Relaxed point defects in Ag2Te3O8 (P-1)

Each is one defect in a periodic cell, named by the atoms that it adds and removes. Nearby atoms may have rearranged, and its site needn't be the most stable one. Unless it was free, the lattice is the bulk crystal's, which may come from another functional.

One Ag vacancy (Ag9O40Te15, charge -1), loosely relaxed in r2SCAN:
64
Lattice="-7.7683 0.2041 6.0188 -0.7341 -6.895 -7.1978 1.6941 -10.6661 4.4134" pbc="T T T"
O -1.077 -6.444 -5.422
O -0.776 -12.341 -3.698
Ag -1.204 -8.107 -2.985
O -2.895 -6.64 -2.833
Te -0.549 -4.789 -2.728
O -2.392 -10.43 -2.566
O 0.355 -10.59 -1.958
O -2.63 -13.129 -1.897
Te -1.131 -11.864 -1.936
O -4.433 -4.744 -1.604
O 0.117 -13.32 -1.296
Te -8.497 -6.706 -1.171
O -4.763 -7.439 -1.096
Te -3.202 -6.226 -1.041
O -1.692 -5 -1.013
Ag -1.026 -15.611 -0.868
O -7.241 -8.131 -0.549
O -1.893 -7.746 -0.546
Te -3.729 -13.235 -0.22
O -1.487 -11.419 -0.162
Ag -3.152 -9.907 -0.025
O -1.504 -1.261 0.033
O -2.901 -14.913 0.052
Te -5.793 -7.444 0.609
Te -0.59 -7.12 0.747
O -3.529 -6.039 0.77
O -4.971 -9.12 0.959
Ag 0.069 -3.74 1.048
O 0.279 -8.775 1.072
O -4.936 -14.27 1.334
O 0.242 -13.802 1.492
Te -4.136 -15.97 1.599
Te -2.664 -1.401 1.666
O -7.162 -3.571 1.821
O -1.858 -3.097 1.905
Ag -6.841 -13.59 2.208
O -7.046 -8.519 2.202
O -1.807 -8.167 2.27
Ag -1.667 -13.168 2.429
Te -6.233 -10.197 2.442
O -3.295 -11.575 2.495
Te -0.952 -9.825 2.6
O -5.313 -16.11 3.202
Ag -3.66 -7.433 3.234
O -3.897 -2.443 3.182
O -5.298 -5.902 3.399
Te -3.092 -4.132 3.449
O -4.856 -9.668 3.707
O 0.439 -9.213 3.808
Ag -5.794 -1.749 4.073
O -2.095 -9.901 4.243
O -5.134 -12.378 4.307
Te -3.606 -11.162 4.284
O -6.942 -4.024 4.554
O -2.347 -12.605 4.839
O -4.17 -4.214 5.14
O -7.134 -6.77 5.181
Te -5.673 -5.478 5.168
O -4.417 -6.932 5.794
Te -6.254 -12.553 5.954
O -3.909 -10.707 6.064
Ag -5.582 -9.219 6.209
O -6.014 -5.011 6.936
O -5.761 -10.925 8.658

One Ag vacancy (Ag9O40Te15, charge -3), loosely relaxed in r2SCAN:
64
Lattice="-7.7683 0.2041 6.0188 -0.7341 -6.895 -7.1978 1.6941 -10.6661 4.4134" pbc="T T T"
O -1.112 -6.427 -5.422
O -0.807 -12.227 -3.717
Ag -1.133 -8.239 -2.972
O -2.845 -6.727 -2.904
Te -0.496 -4.867 -2.77
O -2.558 -10.276 -2.542
O -2.744 -13.059 -1.99
Te -1.117 -11.796 -1.922
O -4.403 -4.78 -1.692
O 0.242 -13.468 -1.373
O -4.792 -7.462 -1.2
Te -8.467 -6.696 -1.157
Te -3.222 -6.291 -1.136
O -1.712 -5.091 -1.067
Ag -1.091 -15.541 -0.898
O -7.24 -8.134 -0.547
O -1.974 -7.837 -0.532
Te -3.663 -13.032 -0.232
O -1.488 -1.248 0.041
O -2.977 -14.804 0.062
Ag -2.967 -10.015 0.151
O -2.057 -12.133 0.365
Te -5.735 -7.372 0.573
Te -0.625 -7.163 0.702
O -3.614 -6.072 0.672
O -4.811 -8.979 0.968
O 0.22 -8.83 1.01
Ag 0.136 -3.697 1.1
O 0.275 -13.904 1.434
Te -4.191 -15.874 1.531
O -5.001 -14.209 1.474
Te -2.621 -1.377 1.698
O -7.063 -3.637 1.815
O -1.85 -3.082 1.911
Ag -6.926 -13.477 2.112
O -6.94 -8.442 2.123
O -1.812 -8.201 2.3
Ag -1.637 -13.261 2.537
Te -6.083 -10.095 2.482
O -3.202 -11.457 2.586
Te -0.943 -9.844 2.658
O -3.956 -2.401 3.141
O -5.268 -16.155 3.234
O -5.427 -5.892 3.315
Ag -3.573 -7.341 3.371
Te -3.155 -4.079 3.49
O -4.662 -9.544 3.717
O 0.496 -9.187 3.786
O -7.148 -10.192 4.046
Ag -5.824 -1.716 4.051
O -5.038 -12.345 4.337
Te -3.546 -11.096 4.364
O -1.972 -9.886 4.365
O -6.99 -4.071 4.565
O -2.317 -12.574 4.882
O -7.257 -6.819 5.093
Te -5.718 -5.58 5.129
O -4.306 -4.21 5.111
O -4.521 -6.991 5.645
Te -6.228 -12.657 5.906
O -3.867 -10.644 6.132
Ag -5.609 -9.135 6.065
O -6.157 -5.15 6.897
O -5.777 -10.922 8.663

One Te vacancy (Ag10O40Te14, charge -2, atomic moments summing to 1.9 μB), loosely relaxed in r2SCAN:
64
Lattice="-7.7683 0.2041 6.0188 -0.7341 -6.895 -7.1978 1.6941 -10.6661 4.4134" pbc="T T T"
O -1.047 -6.426 -5.415
O -0.648 -12.073 -3.696
Ag -1.261 -8.165 -3.149
O -2.899 -6.609 -2.886
Te -0.495 -4.766 -2.766
O -2.249 -10.216 -2.449
O -2.639 -13.07 -2.015
Te -1.2 -11.713 -1.939
O 0.454 -10.588 -1.814
O -4.433 -4.721 -1.619
O 0.08 -13.283 -1.356
O -4.754 -7.439 -1.147
Te -3.209 -6.2 -1.087
O -1.693 -4.995 -1.057
Ag -3.58 -9.706 -0.876
Ag -1.131 -15.769 -0.794
O -7.282 -8.203 -0.587
O -1.981 -7.735 -0.588
Te -3.727 -13.119 -0.362
O -1.598 -11.494 -0.129
O -2.945 -14.827 0.015
O -1.536 -1.239 0.041
Te -0.051 -0.048 0.004
Te -5.831 -7.584 0.555
Te -0.559 -7.077 0.64
O -3.581 -6.017 0.74
O -4.959 -9.24 0.754
O 0.282 -8.727 1.007
Ag -0.049 -3.743 0.998
O -5.004 -14.2 1.415
O 0.253 -13.809 1.455
Te -4.192 -15.866 1.577
O -2.099 -3.339 1.62
O -7.157 -3.546 1.76
Te -2.809 -1.615 1.858
O -7.041 -8.668 2.133
O -1.785 -8.127 2.265
Ag -6.929 -13.649 2.359
Ag -3.788 -4.515 2.365
Ag -1.575 -13.144 2.547
O -3.218 -11.513 2.505
Te -6.262 -10.341 2.546
Te -0.985 -9.795 2.612
O -4.018 -2.488 3.115
O -5.312 -16.181 3.21
Ag -3.548 -7.385 3.352
O -5.247 -5.843 3.379
O -4.83 -9.63 3.667
O 0.451 -9.189 3.784
Ag -5.776 -1.567 3.856
O -5.144 -12.305 4.28
Te -3.586 -11.103 4.279
O -2.092 -9.824 4.267
O -6.902 -4.007 4.533
O -2.414 -12.566 4.852
O -7.187 -6.775 4.995
Te -5.676 -5.497 5.193
O -4.167 -4.443 5.546
O -4.464 -7.012 5.765
Te -6.307 -12.539 5.901
O -3.906 -10.647 6.059
Ag -5.557 -9.193 6.264
O -6.367 -5.299 6.948
O -5.777 -10.92 8.636

One Te vacancy (Ag10O40Te14, charge -4), loosely relaxed in r2SCAN:
64
Lattice="-7.7683 0.2041 6.0188 -0.7341 -6.895 -7.1978 1.6941 -10.6661 4.4134" pbc="T T T"
O -1.058 -6.352 -5.455
O -0.656 -12.281 -3.735
Ag -1.407 -8.236 -2.988
O -2.975 -6.556 -2.808
Te -0.483 -4.804 -2.75
O -2.223 -10.38 -2.548
O -2.648 -13.177 -2.056
Te -1.189 -11.8 -2.009
O 0.459 -10.681 -1.866
Ag -4.06 -9.386 -1.64
O -4.435 -4.649 -1.543
O 0.15 -13.409 -1.391
O -4.81 -7.326 -1.015
Te -3.21 -6.139 -0.998
O -1.668 -4.962 -1.048
Ag -1.104 -15.685 -0.802
O -1.996 -7.688 -0.555
O -7.309 -8.116 -0.546
Te -3.677 -13.064 -0.39
O -1.568 -11.729 -0.173
O -2.872 -14.758 0.093
Te -5.92 -7.503 0.676
Te -0.604 -7.121 0.702
O -3.504 -5.903 0.807
O -5.084 -9.17 0.882
O 0.211 -8.809 0.984
Ag 0.041 -3.812 1.075
O -4.934 -14.137 1.426
O 0.293 -13.829 1.461
Te -4.128 -15.798 1.59
O -1.937 -3.193 1.669
O -7.128 -3.594 1.777
Te -2.754 -1.554 1.874
O -7.135 -8.596 2.22
O -1.825 -8.181 2.232
Ag -6.853 -13.664 2.309
O -3.201 -11.52 2.503
Te -6.256 -10.262 2.461
Ag -1.502 -13.161 2.623
Te -0.994 -9.841 2.608
Ag -3.559 -4.62 2.721
O -3.95 -2.33 3.139
O -5.331 -16.089 3.185
Ag -3.538 -7.397 3.362
O -5.364 -6.053 3.394
O -4.847 -9.656 3.652
O 0.436 -9.134 3.73
Ag -5.774 -1.504 3.816
O -5.089 -12.368 4.282
O 0.138 -11.766 4.327
Te -3.583 -11.124 4.276
O -2.111 -9.811 4.251
Te 1.646 -10.636 4.377
O -6.882 -4.085 4.534
O -2.379 -12.546 4.862
O -7.239 -6.851 5.064
Te -5.692 -5.628 5.189
O -4.183 -4.554 5.426
O -4.441 -7.085 5.811
Te -6.298 -12.601 5.863
O -3.917 -10.616 6.034
Ag -5.611 -9.214 6.239
O -6.307 -5.329 6.952
O -5.723 -10.841 8.602

One Te vacancy (Ag10O40Te14, charge -6), loosely relaxed in r2SCAN:
64
Lattice="-7.7683 0.2041 6.0188 -0.7341 -6.895 -7.1978 1.6941 -10.6661 4.4134" pbc="T T T"
O -1.145 -6.448 -5.46
O -0.745 -12.299 -3.735
Ag -1.45 -8.118 -2.972
O -2.903 -6.398 -2.707
Te -0.317 -4.74 -2.73
O -2.198 -10.32 -2.513
O -2.663 -13.156 -2.037
Te -1.196 -11.784 -2.004
O 0.465 -10.776 -1.821
Ag -4.057 -9.269 -1.652
O 0.131 -13.438 -1.411
O -1.413 -4.784 -1.112
O -4.799 -7.234 -1.02
Te -3.131 -5.923 -0.905
Ag -1.116 -15.718 -0.785
O -7.354 -8.168 -0.692
O -1.913 -7.622 -0.493
Te -3.657 -13.057 -0.356
O -1.599 -11.76 -0.165
O -2.91 -14.785 0.039
Te -0.033 -0.077 -0.026
Te -5.678 -7.33 0.753
Te -0.546 -7.151 0.762
O -5.233 -9.184 0.877
Ag 0.065 -3.556 0.918
O 0.284 -8.84 0.959
O -5.098 -14.236 1.29
O 0.373 -13.81 1.334
O -3.999 -6.785 1.443
Te -4.196 -15.827 1.639
O -2.056 -3.363 1.584
O -6.998 -3.483 1.752
Te -2.809 -1.687 1.809
Ag -6.942 -13.645 2.233
O -1.721 -8.216 2.276
O -3.196 -11.575 2.413
Te -6.305 -10.185 2.389
O -7.183 -8.556 2.424
Ag -1.456 -13.162 2.453
Te -0.92 -9.888 2.604
Ag -3.596 -4.76 2.614
O -2.874 -15.12 2.801
O -3.996 -2.415 3.098
O -5.392 -16.076 3.21
O -5.432 -5.894 3.467
O -4.837 -9.711 3.6
Ag -3.483 -7.529 3.602
O 0.425 -9.187 3.77
Ag -5.804 -1.559 3.915
O -5.114 -12.42 4.137
Te -3.604 -11.205 4.183
O -2.121 -9.915 4.206
O 0.104 -11.836 4.257
O -6.739 -3.893 4.541
O -2.415 -12.648 4.776
O -7.168 -6.74 5.165
Te -5.64 -5.483 5.258
O -4.073 -4.488 5.488
Te -6.284 -12.572 5.785
O -4.445 -7.005 5.805
O -3.942 -10.752 5.956
Ag -5.505 -9.194 6.21
O -6.238 -5.131 6.993
O -5.761 -10.773 8.553

One Te vacancy (Ag10O40Te14, charge -1, atomic moments summing to 0.9 μB), loosely relaxed in r2SCAN:
64
Lattice="-7.7683 0.2041 6.0188 -0.7341 -6.895 -7.1978 1.6941 -10.6661 4.4134" pbc="T T T"
O -1.06 -6.468 -5.409
O -0.651 -12.044 -3.723
Ag -1.27 -8.151 -3.157
O -2.885 -6.572 -2.864
Te -0.498 -4.748 -2.763
O -2.262 -10.194 -2.461
O -2.647 -13.066 -2.036
Te -1.218 -11.701 -1.962
O 0.439 -10.588 -1.811
O -4.437 -4.708 -1.581
O 0.057 -13.28 -1.38
O -4.721 -7.43 -1.113
Te -3.194 -6.179 -1.061
O -1.674 -4.972 -1.024
Ag -1.131 -15.77 -0.804
Ag -3.55 -9.693 -0.848
O -7.26 -8.231 -0.591
O -1.961 -7.713 -0.577
Te -3.719 -13.111 -0.373
O -1.629 -11.491 -0.15
O -2.945 -14.824 0.019
Te -0.035 -0.082 0.014
O -1.516 -1.326 0.097
Te -5.833 -7.604 0.573
Te -0.518 -7.079 0.633
O -4.93 -9.24 0.785
O -3.542 -6.011 0.791
O 0.303 -8.738 0.991
Ag -0.127 -3.818 1.019
O -5.016 -14.211 1.422
O 0.224 -13.807 1.445
Te -4.177 -15.858 1.591
O -2.167 -3.384 1.585
O -7.175 -3.524 1.764
Te -2.8 -1.604 1.801
O -7.046 -8.676 2.13
O -1.761 -8.119 2.289
Ag -3.793 -4.479 2.319
Ag -6.941 -13.652 2.356
Ag -1.617 -13.133 2.5
O -3.237 -11.488 2.509
Te -6.261 -10.343 2.561
Te -1.003 -9.805 2.612
O -4.063 -2.549 3.066
O -5.317 -16.209 3.209
Ag -3.572 -7.412 3.328
O -5.177 -5.78 3.353
O -4.839 -9.619 3.713
O 0.454 -9.252 3.787
Ag -5.745 -1.55 3.814
O -5.158 -12.295 4.284
Te -3.603 -11.102 4.289
O -2.087 -9.846 4.287
O -6.88 -3.972 4.513
O -2.418 -12.569 4.833
O -7.15 -6.742 4.978
Te -5.653 -5.453 5.187
O -4.143 -4.411 5.543
O -4.471 -6.99 5.752
Te -6.351 -12.532 5.892
O -3.901 -10.676 6.097
Ag -5.534 -9.207 6.29
O -6.354 -5.249 6.938
O -5.789 -10.997 8.65

One Te vacancy (Ag10O40Te14, charge -3, atomic moments summing to 1 μB), loosely relaxed in r2SCAN:
64
Lattice="-7.7683 0.2041 6.0188 -0.7341 -6.895 -7.1978 1.6941 -10.6661 4.4134" pbc="T T T"
O -1.061 -6.39 -5.423
O -0.686 -12.305 -3.782
Ag -1.428 -8.237 -3.033
O -2.965 -6.54 -2.803
Te -0.475 -4.764 -2.738
O -2.232 -10.376 -2.624
O -2.665 -13.173 -2.071
Te -1.206 -11.796 -2.06
O 0.433 -10.685 -1.886
Ag -4.034 -9.335 -1.695
O -4.434 -4.666 -1.493
O 0.129 -13.399 -1.413
O -4.762 -7.342 -0.984
Te -3.184 -6.141 -0.988
O -1.663 -4.944 -1.013
Ag -1.096 -15.686 -0.793
O -1.944 -7.67 -0.574
O -7.28 -8.158 -0.517
Te -3.642 -13.035 -0.379
O -1.617 -11.721 -0.222
Te -0.036 -0.024 0.004
O -2.865 -14.749 0.11
O -1.524 -1.23 0.052
Te -5.909 -7.515 0.7
Te -0.543 -7.123 0.682
O -3.467 -5.974 0.849
O -5.045 -9.161 0.943
O 0.247 -8.82 0.968
Ag -0.07 -3.872 1.105
O -4.95 -14.168 1.452
O 0.26 -13.819 1.456
Te -4.114 -15.808 1.608
O -2.091 -3.312 1.608
O -7.137 -3.554 1.791
Te -2.76 -1.572 1.823
O -7.115 -8.574 2.236
O -1.793 -8.169 2.239
Ag -6.878 -13.66 2.27
Ag -3.753 -4.5 2.437
O -3.223 -11.502 2.508
Te -6.231 -10.241 2.468
Ag -1.558 -13.153 2.563
Te -1 -9.839 2.595
O -3.995 -2.433 3.102
O -5.322 -16.156 3.195
Ag -3.508 -7.387 3.4
O -5.254 -5.88 3.376
O -4.853 -9.639 3.699
O 0.438 -9.215 3.753
Ag -5.79 -1.562 3.831
O -5.102 -12.351 4.287
Te -3.596 -11.113 4.287
O -2.098 -9.833 4.257
O -6.876 -4.025 4.546
O -2.388 -12.552 4.846
O -7.163 -6.803 5.042
Te -5.649 -5.545 5.209
O -4.141 -4.489 5.486
Te -6.335 -12.576 5.848
O -4.443 -7.028 5.805
O -3.891 -10.645 6.066
Ag -5.529 -9.18 6.295
O -6.3 -5.261 6.961
O -5.778 -10.951 8.651

One Te vacancy (Ag10O40Te14, charge -5, atomic moments summing to 0.9 μB), loosely relaxed in r2SCAN:
64
Lattice="-7.7683 0.2041 6.0188 -0.7341 -6.895 -7.1978 1.6941 -10.6661 4.4134" pbc="T T T"
O -1.142 -6.441 -5.423
O -0.736 -12.286 -3.774
Ag -1.466 -8.129 -3
O -2.914 -6.402 -2.726
Te -0.319 -4.709 -2.745
O -2.214 -10.313 -2.574
O -2.667 -13.151 -2.073
Te -1.205 -11.769 -2.049
O 0.447 -10.74 -1.84
Ag -4.07 -9.227 -1.704
O 0.129 -13.414 -1.441
O -1.399 -4.752 -1.125
O -4.765 -7.243 -0.959
Te -3.11 -5.906 -0.934
Ag -1.131 -15.729 -0.788
O -7.287 -8.173 -0.551
O -1.882 -7.604 -0.497
Te -3.64 -13.037 -0.386
O -1.622 -11.739 -0.207
O -2.932 -14.785 0.018
O -1.517 -1.337 0.018
Te -0.002 -0.124 0.038
Te -5.685 -7.284 0.779
Te -0.515 -7.17 0.766
Ag -0.002 -3.576 0.919
O -5.097 -9.073 1.009
O 0.299 -8.873 0.958
O -5.14 -14.264 1.269
O 0.337 -13.804 1.294
O -3.954 -6.625 1.476
O -2.201 -3.552 1.49
Te -4.194 -15.826 1.615
O -6.988 -3.436 1.772
Te -2.784 -1.797 1.765
Ag -6.951 -13.638 2.223
O -1.716 -8.242 2.273
Ag -1.501 -13.171 2.413
O -3.201 -11.537 2.434
Te -6.269 -10.132 2.433
O -7.154 -8.506 2.431
Ag -3.921 -4.684 2.428
Te -0.923 -9.913 2.594
O -2.897 -15.109 2.789
O -4.041 -2.602 3.036
O -5.379 -16.129 3.202
O -5.428 -5.829 3.454
Ag -3.481 -7.551 3.596
O -4.83 -9.682 3.688
O 0.444 -9.283 3.778
Ag -5.764 -1.586 3.873
O -5.115 -12.388 4.155
Te -3.598 -11.189 4.214
O -2.081 -9.94 4.23
O -6.734 -3.865 4.539
O -2.407 -12.657 4.761
O -7.123 -6.721 5.169
Te -5.635 -5.433 5.283
O -4.054 -4.456 5.476
Te -6.313 -12.547 5.782
O -4.446 -6.97 5.777
O -3.902 -10.767 6.007
Ag -5.448 -9.168 6.255
O -6.224 -5.072 7.015
O -5.784 -10.94 8.636

One O vacancy (Ag10O39Te15, charge +2), loosely relaxed in r2SCAN:
64
Lattice="-7.7683 0.2041 6.0188 -0.7341 -6.895 -7.1978 1.6941 -10.6661 4.4134" pbc="T T T"
O -1.214 -6.552 -5.45
O -0.944 -12.425 -3.735
Ag -1.262 -8.187 -2.898
O -2.822 -6.561 -2.771
Te -0.656 -4.84 -2.731
O -2.587 -10.57 -2.595
Te -1.243 -11.919 -1.953
O 0.227 -10.628 -2.018
O -2.715 -13.223 -1.831
O -4.473 -4.696 -1.584
O 0.057 -13.356 -1.364
O -4.692 -7.383 -0.969
Te -3.191 -6.137 -0.995
O -1.673 -4.9 -1.014
Ag -1.102 -15.591 -0.949
O -7.22 -8.129 -0.551
O -1.961 -7.634 -0.397
O -1.562 -11.446 -0.181
Te -3.769 -13.257 -0.115
O -1.536 -1.248 -0.076
O -2.974 -14.963 0.099
Ag -3.151 -9.934 0.089
Te -5.84 -7.499 0.664
Ag -5.332 -4.141 0.695
O -3.522 -5.659 0.782
Te -0.63 -7.178 0.912
Ag 0.237 -3.604 0.881
O -4.983 -9.144 1.003
O 0.228 -8.847 0.992
O -4.997 -14.29 1.375
O 0.213 -13.824 1.409
Te -4.17 -15.988 1.607
Te -2.637 -1.334 1.57
O -7.201 -3.58 1.76
O -1.693 -3.022 1.815
Ag -6.915 -13.597 2.218
O -7.076 -8.525 2.224
Ag -1.686 -13.136 2.327
O -1.778 -8.181 2.299
O -3.324 -11.555 2.463
Te -6.277 -10.221 2.457
Te -0.955 -9.901 2.58
Te -2.793 -4.226 2.987
O -3.872 -2.682 3.007
O -5.327 -16.097 3.269
O 0.448 -9.242 3.745
O -4.636 -5.416 3.716
O -4.921 -9.699 3.754
Ag -3.443 -7.638 3.78
Ag -5.764 -1.79 3.832
O -2.104 -9.934 4.226
O -5.151 -12.434 4.276
Te -3.646 -11.19 4.26
O -6.912 -4.091 4.459
O -2.334 -12.637 4.774
O -7.125 -6.735 5.169
Te -5.723 -5.505 5.214
Te -6.341 -12.57 5.906
O -4.518 -6.946 5.902
Te -7.757 0.191 5.999
O -3.891 -10.788 6.062
Ag -5.561 -9.293 6.285
O -5.555 -4.565 6.762
O -5.667 -10.923 8.647

One O vacancy (Ag10O39Te15, charge -2), loosely relaxed in r2SCAN:
64
Lattice="-7.7683 0.2041 6.0188 -0.7341 -6.895 -7.1978 1.6941 -10.6661 4.4134" pbc="T T T"
Te -0.721 -6.687 -6.96
O -2.083 -7.066 -4.391
O -0.802 -12.31 -3.774
Ag -1.053 -8.199 -2.669
Te -0.456 -4.721 -2.742
O -2.354 -10.43 -2.504
O -2.654 -13.164 -2.017
Te -1.136 -11.942 -1.982
O 0.381 -10.71 -1.953
O -4.304 -4.686 -1.839
O 0.116 -13.43 -1.378
Te -3.147 -6.311 -1.246
O -1.582 -4.939 -1.163
O -4.818 -7.565 -1.098
Ag -0.876 -15.554 -0.758
O -7.302 -8.176 -0.48
O -1.779 -7.895 -0.466
Te -3.722 -13.248 -0.301
O -1.471 -11.593 -0.182
O -2.945 -14.938 -0.08
Ag -3.014 -9.959 0.088
O -1.563 -1.055 0.138
O -3.457 -5.884 0.532
Te -5.774 -7.642 0.582
Ag -5.09 -4.216 0.64
Te -0.546 -7.117 0.763
O -5.008 -9.353 0.863
Ag -0.028 -3.661 1.01
O -4.953 -14.214 1.242
O 0.418 -8.689 1.182
O 0.402 -13.719 1.407
Te -4.194 -15.914 1.599
O -6.999 -3.476 1.707
Te -2.673 -1.125 1.785
O -1.887 -2.87 2.035
Ag -6.9 -13.646 2.114
O -7.018 -8.662 2.177
O -1.839 -8.157 2.23
O -3.273 -11.561 2.307
Te -6.232 -10.351 2.386
Ag -1.474 -13.152 2.477
Te -0.924 -9.756 2.702
Ag -3.679 -7.408 3.18
O -5.049 -15.886 3.309
O -5.311 -5.892 3.358
O -3.928 -2.318 3.418
Te -3.071 -3.968 3.466
O -4.86 -9.762 3.61
O -5.204 -12.457 4.042
O 0.259 -8.953 3.953
Te -3.603 -11.293 4.125
O -2.213 -9.915 4.215
Ag -5.846 -1.627 4.308
O -6.838 -3.961 4.495
O -2.438 -12.719 4.638
O -7.137 -6.748 5.136
Te -5.655 -5.472 5.147
O -4.127 -4.279 5.188
O -4.448 -6.953 5.739
Te -6.184 -12.505 5.775
O -4.13 -10.953 5.911
Ag -5.541 -9.194 6.095
O -6.099 -5.013 6.898
O -5.739 -10.616 8.871

One O vacancy (Ag10O39Te15, charge -4), loosely relaxed in r2SCAN:
64
Lattice="-7.7683 0.2041 6.0188 -0.7341 -6.895 -7.1978 1.6941 -10.6661 4.4134" pbc="T T T"
O -0.976 -6.26 -5.396
O -0.769 -12.272 -3.751
Ag -1.209 -8.375 -3.052
O -2.929 -6.54 -2.881
Te -0.595 -4.639 -2.731
O -2.281 -10.414 -2.419
Te -1.136 -11.837 -1.969
O -2.592 -13.212 -1.939
O 0.431 -10.625 -1.885
O -4.462 -4.708 -1.562
O 0.111 -13.313 -1.409
O -4.808 -7.389 -1.12
Te -8.467 -6.701 -1.098
Te -3.199 -6.268 -1.081
O -1.699 -5.048 -1.023
Ag -1.038 -15.597 -0.878
O -2.051 -7.838 -0.559
O -7.22 -8.097 -0.401
Te -3.713 -13.242 -0.317
Ag -3.27 -9.984 -0.267
O -1.503 -11.588 -0.134
O -2.872 -14.894 0.098
O -1.384 -1.277 0.161
Ag -5.015 -3.771 0.574
Te -5.737 -7.407 0.682
Te -0.62 -7.325 0.697
O -3.55 -6.031 0.722
O -4.833 -9.033 0.989
Ag -0.328 -3.995 0.997
O 0.18 -9 1.097
O -4.984 -14.286 1.337
O 0.103 -13.757 1.478
O -2.492 -3.324 1.494
Te -4.181 -15.966 1.623
O -7.207 -3.36 1.787
Ag -6.87 -13.508 2.125
Te -2.347 -1.443 2.107
Ag -1.792 -13.038 2.15
O -1.878 -8.338 2.317
O -6.808 -8.372 2.372
O -3.238 -11.457 2.569
Te -6.031 -10.102 2.605
O -4.956 -4.658 2.646
Te -1.009 -9.955 2.736
O -5.273 -16.066 3.255
Te -3.259 -4.275 3.334
O -3.655 -2.397 3.518
Ag -3.484 -7.601 3.674
O 0.445 -9.243 3.838
O -4.783 -9.548 3.856
O -5.216 -12.327 4.14
Ag -5.728 -1.832 4.099
O -2.075 -9.974 4.423
Te -3.273 -11.605 4.522
O -7.099 -3.815 4.593
Te -5.766 -5.495 5.084
O -7.285 -7.074 5.18
O -4.136 -4.351 5.235
Te -6.259 -12.343 5.774
O -4.354 -7.089 5.769
O -4.182 -11 6.118
Ag -5.611 -9.161 6.079
O -6.2 -5.127 6.858
O -5.618 -10.872 8.738

One O vacancy (Ag10O39Te15, charge +1, atomic moments summing to 0.8 μB), loosely relaxed in r2SCAN:
64
Lattice="-7.7683 0.2041 6.0188 -0.7341 -6.895 -7.1978 1.6941 -10.6661 4.4134" pbc="T T T"
O -1.197 -6.52 -5.444
O -0.892 -12.379 -3.703
Ag -1.233 -8.122 -2.883
O -2.89 -6.6 -2.777
Te -0.682 -4.758 -2.707
O -2.542 -10.566 -2.542
O 0.277 -10.628 -1.966
Te -1.204 -11.914 -1.915
O -2.626 -13.26 -1.809
O -4.508 -4.705 -1.608
O 0.091 -13.344 -1.337
O -4.766 -7.393 -1.007
Te -3.248 -6.155 -1.005
O -1.751 -4.893 -1.02
Ag -1.082 -15.565 -0.924
O -7.262 -8.133 -0.534
O -2.064 -7.658 -0.38
Te -3.828 -13.327 -0.19
O -1.52 -11.435 -0.147
O -1.546 -1.201 -0.102
O -2.98 -14.997 0.11
Ag -3.168 -9.979 0.098
Te -5.859 -7.51 0.65
Ag -5.329 -4.12 0.708
O -3.619 -5.707 0.77
Te -0.68 -7.184 0.882
Ag 0.32 -3.686 0.917
O -5.026 -9.176 0.961
O 0.177 -8.868 1.053
O -5.058 -14.342 1.306
O 0.213 -13.738 1.434
Te -4.198 -16.021 1.593
Te -2.623 -1.296 1.588
O -7.18 -3.536 1.798
O -1.523 -2.853 1.898
Ag -6.931 -13.588 2.18
Ag -1.738 -13.137 2.283
O -7.055 -8.515 2.262
O -1.862 -8.254 2.269
O -3.34 -11.548 2.46
Te -6.279 -10.224 2.477
Te -0.958 -9.917 2.592
Te -2.696 -4.191 3.003
O -3.759 -2.614 2.968
O -5.331 -16.089 3.274
O -4.902 -9.7 3.746
Ag -3.424 -7.547 3.67
O 0.437 -9.217 3.756
O -4.223 -5.133 3.869
Ag -5.742 -1.84 3.852
O -5.136 -12.438 4.268
Te -3.626 -11.189 4.266
O -2.11 -9.934 4.258
O -6.973 -4.028 4.463
O -2.317 -12.633 4.774
Te -5.759 -5.641 5.039
O -7.313 -6.826 5.241
O -4.461 -7.106 5.786
Te -6.303 -12.525 5.905
O -3.937 -10.821 6.068
Ag -5.616 -9.284 6.264
O -5.627 -4.817 6.67
O -5.637 -10.892 8.648
Te -6.074 -10.461 10.412

One O vacancy (Ag10O39Te15, charge -3, atomic moments summing to 0.8 μB), loosely relaxed in r2SCAN:
64
Lattice="-7.7683 0.2041 6.0188 -0.7341 -6.895 -7.1978 1.6941 -10.6661 4.4134" pbc="T T T"
O -1.001 -6.262 -5.379
O -0.763 -12.317 -3.723
Ag -1.141 -8.241 -2.845
O -2.918 -6.58 -2.832
Te -0.669 -4.614 -2.686
O -2.23 -10.378 -2.461
Te -1.134 -11.836 -1.952
O -2.606 -13.176 -1.887
O 0.477 -10.679 -1.893
O -4.473 -4.715 -1.596
O 0.071 -13.326 -1.342
O -4.822 -7.41 -1.07
Te -8.446 -6.671 -1.094
Te -3.238 -6.245 -1.032
O -1.74 -5.026 -0.973
Ag -1.054 -15.551 -0.917
O 0.401 -7.215 -0.938
O -2.085 -7.803 -0.507
O -7.249 -8.104 -0.377
Te -3.784 -13.27 -0.297
Ag -3.23 -9.999 -0.229
O -1.456 -11.497 -0.13
O -2.914 -14.927 0.086
O -1.394 -1.209 0.167
Ag -5.416 -4.009 0.491
Te -5.754 -7.487 0.71
Te -0.608 -7.259 0.673
O -3.606 -5.971 0.757
O -4.881 -9.14 0.978
O 0.225 -8.923 1.071
Ag -0.152 -4.005 1.054
O -5.037 -14.351 1.273
Te -4.178 -16.006 1.585
O 0.098 -13.687 1.597
O -2.157 -3.239 1.623
O -7.288 -3.37 1.851
Ag -1.828 -12.977 2.081
Te -2.275 -1.387 2.115
Ag -6.903 -13.594 2.161
O -1.87 -8.313 2.254
O -6.846 -8.521 2.359
O -3.341 -11.513 2.452
Te -6.045 -10.244 2.555
O -4.953 -4.365 2.635
Te -0.95 -9.903 2.684
O -5.25 -16.049 3.272
Te -3.227 -4.215 3.344
O -3.519 -2.295 3.521
O -4.726 -9.767 3.821
O 0.481 -9.201 3.813
Ag -3.34 -7.731 3.772
Ag -5.707 -1.859 3.996
O -5.23 -12.448 4.172
O -2.066 -9.921 4.337
Te -3.392 -11.496 4.403
O -7.085 -3.867 4.602
Te -5.752 -5.484 4.989
O -4.134 -4.323 5.189
O -4.356 -7.109 5.711
Te -6.282 -12.333 5.804
O -4.224 -11.007 6.118
Ag -5.588 -9.177 6.103
O -6.141 -5.192 6.789
O -5.569 -10.855 8.752
